Relaxed structures from a DFT study of MoO2Cl2 adsorbed on Si(100)-(2×1), with one OH and one H on each dimer, and every OH on the same side of the row

They can include metastable forms and reference structures, such as a clean host or a free molecule. Learned potentials proposed many of the starting structures, and made any amorphous part.

A slab (Cl2H24MoO6Si56), relaxed in r2SCAN+rVV10 with the first 32 atoms held:
89
Lattice="10.8715 0 0 0 10.8715 0 0 0 32" pbc="T T F"
H 0.806 0.806 5.006
H 6.239 0.804 5
H 1.912 1.912 5.006
H 7.35 1.914 5
H 3.524 3.524 5.006
H 8.957 3.522 5
H 4.63 4.63 5.006
H 10.068 4.632 5
H 0.804 6.239 5
H 6.242 6.242 5.006
H 7.348 7.348 5.006
H 1.914 7.35 5
H 3.522 8.957 5
H 8.959 8.959 5.006
H 4.632 10.068 5
H 10.066 10.066 5.006
Si 0 0 5.928
Si 5.436 0 5.928
Si 2.718 2.718 5.928
Si 8.154 2.718 5.928
Si 0 5.436 5.928
Si 5.436 5.436 5.928
Si 2.718 8.154 5.928
Si 8.154 8.154 5.928
Si 4.077 1.359 7.287
Si 9.513 1.359 7.287
Si 1.359 4.077 7.287
Si 6.795 4.077 7.287
Si 4.077 6.795 7.287
Si 9.513 6.795 7.287
Si 1.359 9.513 7.287
Si 6.795 9.513 7.287
Si 8.131 0.02 8.645
Si 5.454 2.687 8.642
Si 10.85 2.743 8.646
Si 8.184 5.419 8.64
Si 2.694 5.457 8.643
Si 0.014 8.128 8.645
Si 5.414 8.179 8.644
Si 2.742 10.859 8.643
Si 1.364 1.369 9.927
Si 4.063 4.059 9.917
Si 6.811 6.807 9.916
Si 9.499 9.502 9.929
Si 6.791 1.353 10.082
Si 9.521 4.089 10.082
Si 1.348 6.786 10.078
Si 4.08 9.525 10.077
Si 5.476 5.395 11.189
Si 0.023 10.845 11.217
Si 2.704 2.728 11.279
Si 8.145 8.155 11.281
Si 2.709 8.159 11.448
Si 8.162 2.718 11.458
Si 0.004 5.436 11.507
Si 5.438 10.87 11.497
Si 4.174 6.711 12.604
Si 9.595 1.273 12.66
Si 4.005 1.429 12.74
Si 6.743 4.14 12.721
Si 1.297 9.573 12.731
Si 1.403 4.005 12.806
Si 9.451 6.872 12.756
Si 6.847 9.447 12.79
Si 2.221 0.49 13.95
Si 4.952 3.22 13.944
Si 3.277 4.957 13.873
Si 7.66 5.929 13.948
Si 5.902 7.589 13.926
Si 10.358 8.686 13.949
Si 0.464 2.154 13.971
Si 8.664 10.411 13.952
O 0.358 5.616 15.032
H 2.583 0.111 15.349
H 5.302 2.893 15.358
O 2.97 5.61 15.44
H 7.992 5.554 15.356
O 5.177 7.771 15.426
H 10.718 8.374 15.364
O 8.24 0.032 15.477
O 10.69 2.361 15.483
H 3.585 6.325 15.69
H 8.82 0.702 15.86
H 0.379 2.794 16.147
H 5.674 8.198 16.131
Mo 1.026 5.689 16.586
O 1.391 4.109 17.077
Cl 2.21 7.495 17.438
Cl 10.057 6.159 17.825

A slab (Cl2H24MoO6Si56), relaxed in r2SCAN+rVV10 with the first 32 atoms held:
89
Lattice="10.8715 0 0 0 10.8715 0 0 0 32" pbc="T T F"
H 0.806 0.806 5.006
H 6.239 0.804 5
H 1.912 1.912 5.006
H 7.35 1.914 5
H 3.524 3.524 5.006
H 8.957 3.522 5
H 4.63 4.63 5.006
H 10.068 4.632 5
H 0.804 6.239 5
H 6.242 6.242 5.006
H 7.348 7.348 5.006
H 1.914 7.35 5
H 3.522 8.957 5
H 8.959 8.959 5.006
H 4.632 10.068 5
H 10.066 10.066 5.006
Si 0 0 5.928
Si 5.436 0 5.928
Si 2.718 2.718 5.928
Si 8.154 2.718 5.928
Si 0 5.436 5.928
Si 5.436 5.436 5.928
Si 2.718 8.154 5.928
Si 8.154 8.154 5.928
Si 4.077 1.359 7.287
Si 9.513 1.359 7.287
Si 1.359 4.077 7.287
Si 6.795 4.077 7.287
Si 4.077 6.795 7.287
Si 9.513 6.795 7.287
Si 1.359 9.513 7.287
Si 6.795 9.513 7.287
Si 8.13 0.021 8.645
Si 5.449 2.688 8.642
Si 10.851 2.744 8.647
Si 8.189 5.418 8.64
Si 2.693 5.457 8.645
Si 0.014 8.124 8.643
Si 5.414 8.18 8.644
Si 2.742 10.863 8.644
Si 1.368 1.375 9.932
Si 4.057 4.057 9.922
Si 6.815 6.807 9.91
Si 9.499 9.498 9.923
Si 6.787 1.355 10.079
Si 9.526 4.09 10.085
Si 1.346 6.783 10.081
Si 4.08 9.527 10.075
Si 5.484 5.39 11.177
Si 0.029 10.836 11.206
Si 2.696 2.738 11.301
Si 8.145 8.156 11.28
Si 2.71 8.16 11.442
Si 5.434 0.003 11.499
Si 8.159 2.719 11.45
Si 0.007 5.434 11.521
Si 9.591 1.263 12.633
Si 4.18 6.707 12.578
Si 6.744 4.138 12.719
Si 1.297 9.569 12.73
Si 4.004 1.434 12.752
Si 1.403 4.016 12.848
Si 9.446 6.872 12.758
Si 6.848 9.453 12.787
Si 3.3 4.979 13.892
Si 7.652 5.931 13.948
Si 5.896 7.593 13.906
Si 8.671 10.41 13.946
Si 2.215 0.488 13.952
Si 0.443 2.134 13.963
Si 4.957 3.225 13.951
Si 10.363 8.678 13.952
H 2.565 0.11 15.355
H 5.327 2.896 15.358
H 7.976 5.563 15.359
O 3.061 5.706 15.424
O 5.146 7.785 15.399
H 10.726 8.355 15.361
O 8.267 0.06 15.465
O 10.601 2.266 15.464
O 0.281 5.535 15.482
H 3.655 6.465 15.586
H 8.847 0.756 15.804
H 5.636 8.208 16.112
H 0.321 2.487 16.195
Mo 1.251 5.497 16.858
Cl 2.265 3.417 17.05
Cl 2.056 7.565 17.426
O 0.166 5.306 18.125

A slab (Cl2H24MoO6Si56), relaxed in r2SCAN+rVV10 with the first 32 atoms held:
89
Lattice="10.8715 0 0 0 10.8715 0 0 0 32" pbc="T T F"
H 0.806 0.806 5.006
H 6.239 0.804 5
H 1.912 1.912 5.006
H 7.35 1.914 5
H 3.524 3.524 5.006
H 8.957 3.522 5
H 4.63 4.63 5.006
H 10.068 4.632 5
H 0.804 6.239 5
H 6.242 6.242 5.006
H 7.348 7.348 5.006
H 1.914 7.35 5
H 3.522 8.957 5
H 8.959 8.959 5.006
H 4.632 10.068 5
H 10.066 10.066 5.006
Si 0 0 5.928
Si 5.436 0 5.928
Si 2.718 2.718 5.928
Si 8.154 2.718 5.928
Si 0 5.436 5.928
Si 5.436 5.436 5.928
Si 2.718 8.154 5.928
Si 8.154 8.154 5.928
Si 4.077 1.359 7.287
Si 9.513 1.359 7.287
Si 1.359 4.077 7.287
Si 6.795 4.077 7.287
Si 4.077 6.795 7.287
Si 9.513 6.795 7.287
Si 1.359 9.513 7.287
Si 6.795 9.513 7.287
Si 8.132 0.026 8.644
Si 5.46 2.707 8.643
Si 10.848 2.738 8.646
Si 8.17 5.405 8.642
Si 2.697 5.462 8.647
Si 0.033 8.136 8.64
Si 5.411 8.175 8.645
Si 2.73 10.845 8.645
Si 1.344 1.346 9.928
Si 4.084 4.089 9.928
Si 6.778 6.775 9.919
Si 9.533 9.526 9.913
Si 6.798 1.373 10.076
Si 9.507 4.072 10.081
Si 1.371 6.809 10.085
Si 4.063 9.502 10.08
Si 2.743 2.688 11.212
Si 8.201 8.108 11.18
Si 10.862 0.002 11.284
Si 5.417 5.45 11.288
Si 5.425 0.008 11.443
Si 8.154 2.718 11.499
Si 0.007 5.438 11.454
Si 2.721 8.155 11.519
Si 1.437 3.986 12.646
Si 6.897 9.429 12.582
Si 4.012 1.417 12.731
Si 6.723 4.151 12.746
Si 9.463 6.859 12.721
Si 9.564 1.297 12.793
Si 4.121 6.726 12.824
Si 1.295 9.594 12.765
Si 4.937 3.205 13.95
Si 7.676 5.939 13.948
Si 6.013 7.684 13.868
Si 8.609 10.309 13.918
Si 2.21 0.529 13.961
Si 0.516 2.257 13.951
Si 3.173 4.857 13.965
Si 10.372 8.65 13.954
O 3.045 8.37 15.238
H 2.579 0.219 15.372
H 5.29 2.829 15.352
H 8.034 5.615 15.359
H 10.7 8.277 15.363
O 5.73 8.387 15.411
O 7.849 10.496 15.407
O 0.1 2.771 15.471
O 2.494 5.025 15.477
H 6.287 9.165 15.606
H 0.675 3.46 15.827
H 8.334 0.051 16.12
H 3.114 5.191 16.202
Mo 3.897 8.213 16.69
Cl 5.005 6.18 17.108
O 4.412 9.724 17.227
Cl 2.238 7.714 18.159

A slab (Cl2H24MoO6Si56), relaxed in r2SCAN+rVV10 with the first 32 atoms held:
89
Lattice="10.8715 0 0 0 10.8715 0 0 0 32" pbc="T T F"
H 0.806 0.806 5.006
H 6.239 0.804 5
H 1.912 1.912 5.006
H 7.35 1.914 5
H 3.524 3.524 5.006
H 8.957 3.522 5
H 4.63 4.63 5.006
H 10.068 4.632 5
H 0.804 6.239 5
H 6.242 6.242 5.006
H 7.348 7.348 5.006
H 1.914 7.35 5
H 3.522 8.957 5
H 8.959 8.959 5.006
H 4.632 10.068 5
H 10.066 10.066 5.006
Si 0 0 5.928
Si 5.436 0 5.928
Si 2.718 2.718 5.928
Si 8.154 2.718 5.928
Si 0 5.436 5.928
Si 5.436 5.436 5.928
Si 2.718 8.154 5.928
Si 8.154 8.154 5.928
Si 4.077 1.359 7.287
Si 9.513 1.359 7.287
Si 1.359 4.077 7.287
Si 6.795 4.077 7.287
Si 4.077 6.795 7.287
Si 9.513 6.795 7.287
Si 1.359 9.513 7.287
Si 6.795 9.513 7.287
Si 8.13 0.024 8.643
Si 5.458 2.699 8.637
Si 10.849 2.741 8.648
Si 2.695 5.459 8.644
Si 0.026 8.13 8.638
Si 5.415 8.173 8.649
Si 2.741 10.847 8.646
Si 8.172 5.416 8.653
Si 1.362 1.36 9.923
Si 4.077 4.074 9.915
Si 6.78 6.788 9.942
Si 9.516 9.509 9.908
Si 6.792 1.368 10.072
Si 9.518 4.082 10.087
Si 1.359 6.796 10.078
Si 4.077 9.508 10.086
Si 2.738 2.713 11.24
Si 8.178 8.138 11.233
Si 0.009 10.857 11.229
Si 5.411 5.419 11.268
Si 5.435 0.01 11.471
Si 8.15 2.72 11.477
Si 0.033 5.425 11.492
Si 2.714 8.147 11.491
Si 9.587 1.282 12.695
Si 4.006 1.425 12.738
Si 1.494 4.018 12.728
Si 6.722 4.143 12.745
Si 9.468 6.859 12.729
Si 6.892 9.464 12.685
Si 1.294 9.589 12.732
Si 4.109 6.7 12.761
Si 2.199 0.519 13.949
Si 0.487 2.24 13.914
Si 7.664 5.947 13.932
Si 5.966 7.667 13.87
Si 10.375 8.663 13.946
Si 8.664 10.375 13.944
Si 4.967 3.172 13.989
Si 3.33 4.927 14.228
H 2.566 0.144 15.348
H 10.744 8.303 15.348
O 10.755 2.618 15.412
H 5.389 2.743 15.357
O 2.217 4.53 15.449
H 7.994 5.614 15.35
O 5.434 8.051 15.421
O 8.116 10.76 15.464
O 4.001 5.856 15.782
H 4.525 6.694 15.816
H 0.364 3.318 15.869
H 8.648 0.516 15.964
H 6.004 8.58 15.989
Mo 2.458 5.507 17.059
Cl 0.214 5.817 17.34
Cl 3.035 7.575 17.874
O 2.936 4.417 18.213

A slab (Cl2H24MoO6Si56), relaxed in r2SCAN+rVV10 with the first 32 atoms held:
89
Lattice="10.8715 0 0 0 10.8715 0 0 0 32" pbc="T T F"
H 0.806 0.806 5.006
H 6.239 0.804 5
H 1.912 1.912 5.006
H 7.35 1.914 5
H 3.524 3.524 5.006
H 8.957 3.522 5
H 4.63 4.63 5.006
H 10.068 4.632 5
H 0.804 6.239 5
H 6.242 6.242 5.006
H 7.348 7.348 5.006
H 1.914 7.35 5
H 3.522 8.957 5
H 8.959 8.959 5.006
H 4.632 10.068 5
H 10.066 10.066 5.006
Si 0 0 5.928
Si 5.436 0 5.928
Si 2.718 2.718 5.928
Si 8.154 2.718 5.928
Si 0 5.436 5.928
Si 5.436 5.436 5.928
Si 2.718 8.154 5.928
Si 8.154 8.154 5.928
Si 4.077 1.359 7.287
Si 9.513 1.359 7.287
Si 1.359 4.077 7.287
Si 6.795 4.077 7.287
Si 4.077 6.795 7.287
Si 9.513 6.795 7.287
Si 1.359 9.513 7.287
Si 6.795 9.513 7.287
Si 8.128 0.027 8.646
Si 5.454 2.697 8.643
Si 10.858 2.72 8.647
Si 8.175 5.425 8.64
Si 2.694 5.46 8.644
Si 0.021 8.131 8.646
Si 5.43 8.17 8.64
Si 2.727 10.86 8.645
Si 4.07 4.074 9.922
Si 6.815 6.808 9.946
Si 9.509 9.516 9.922
Si 1.345 1.34 9.97
Si 9.514 4.072 10.044
Si 4.086 9.521 10.039
Si 6.791 1.364 10.082
Si 1.357 6.795 10.083
Si 5.449 5.426 11.23
Si 2.715 2.722 11.262
Si 8.176 8.182 11.282
Si 10.845 10.826 11.299
Si 2.756 8.164 11.436
Si 5.41 0.006 11.462
Si 8.159 2.741 11.454
Si 10.865 5.403 11.454
Si 9.591 1.342 12.718
Si 4.006 1.436 12.741
Si 6.725 4.145 12.727
Si 4.156 6.723 12.688
Si 9.433 6.819 12.712
Si 6.81 9.438 12.725
Si 1.346 9.561 12.733
Si 1.436 4.024 12.752
Si 2.227 0.505 13.968
Si 0.517 2.234 13.983
Si 4.935 3.227 13.952
Si 3.254 4.952 13.964
Si 7.641 5.93 13.956
Si 5.915 7.639 13.969
Si 0.173 7.95 13.987
Si 8.177 10.847 14.006
H 1.179 6.873 14.234
O 7.154 0.862 14.936
O 9.102 9.914 15.044
H 8.023 5.551 15.349
H 2.609 0.139 15.362
H 5.278 2.901 15.365
H 7.515 1.565 15.484
O 0.09 2.737 15.497
O 5.473 8.127 15.484
O 3.033 5.357 15.555
H 2.333 5.986 15.774
H 4.9 7.532 15.98
H 0.058 2.056 16.183
Mo 10.241 9.03 16.195
Cl 1.532 8.275 16.708
O 9.33 7.863 16.953
Cl 10.765 0.082 17.407

A slab (Cl2H24MoO6Si56, net moment 1 μB), relaxed in r2SCAN+rVV10 with the first 32 atoms held:
89
Lattice="10.8715 0 0 0 10.8715 0 0 0 32" pbc="T T F"
H 0.806 0.806 5.006
H 6.239 0.804 5
H 1.912 1.912 5.006
H 7.35 1.914 5
H 3.524 3.524 5.006
H 8.957 3.522 5
H 4.63 4.63 5.006
H 10.068 4.632 5
H 0.804 6.239 5
H 6.242 6.242 5.006
H 7.348 7.348 5.006
H 1.914 7.35 5
H 3.522 8.957 5
H 8.959 8.959 5.006
H 4.632 10.068 5
H 10.066 10.066 5.006
Si 0 0 5.928
Si 5.436 0 5.928
Si 2.718 2.718 5.928
Si 8.154 2.718 5.928
Si 0 5.436 5.928
Si 5.436 5.436 5.928
Si 2.718 8.154 5.928
Si 8.154 8.154 5.928
Si 4.077 1.359 7.287
Si 9.513 1.359 7.287
Si 1.359 4.077 7.287
Si 6.795 4.077 7.287
Si 4.077 6.795 7.287
Si 9.513 6.795 7.287
Si 1.359 9.513 7.287
Si 6.795 9.513 7.287
Si 8.13 0.025 8.647
Si 5.458 2.698 8.637
Si 10.853 2.741 8.648
Si 8.166 5.422 8.648
Si 2.694 5.463 8.645
Si 0.023 8.133 8.638
Si 2.746 10.842 8.645
Si 5.413 8.175 8.654
Si 1.365 1.353 9.918
Si 4.076 4.075 9.911
Si 6.781 6.791 9.945
Si 9.516 9.511 9.914
Si 6.789 1.367 10.076
Si 9.511 4.082 10.072
Si 1.357 6.804 10.078
Si 4.076 9.507 10.098
Si 2.734 2.719 11.239
Si 8.17 8.147 11.242
Si 0.021 10.853 11.232
Si 5.422 5.407 11.265
Si 5.423 0.022 11.489
Si 8.159 2.721 11.471
Si 0.008 5.445 11.479
Si 2.706 8.15 11.508
Si 9.598 1.285 12.679
Si 1.416 3.987 12.675
Si 6.741 4.138 12.743
Si 4.102 6.67 12.745
Si 9.464 6.877 12.741
Si 6.882 9.471 12.698
Si 3.999 1.452 12.758
Si 1.295 9.601 12.758
Si 7.671 5.943 13.939
Si 5.964 7.649 13.876
Si 2.197 0.538 13.981
Si 0.477 2.251 13.963
Si 5.014 3.171 14.022
Si 10.373 8.673 13.97
Si 8.666 10.387 13.953
Si 3.485 4.989 14.371
O 2.09 4.655 15.22
H 2.576 0.158 15.372
O 10.701 2.591 15.436
H 5.487 2.681 15.351
H 7.992 5.604 15.355
O 5.416 8.014 15.423
H 10.729 8.306 15.37
O 8.123 10.808 15.46
O 4.022 5.815 15.848
H 0.035 3.441 15.857
H 4.533 6.663 15.856
H 8.667 0.554 15.962
H 5.967 8.549 16.004
Mo 2.237 5.588 16.942
Cl 10.778 5.535 17.02
Cl 2.34 7.861 17.331
O 2.699 4.656 18.233
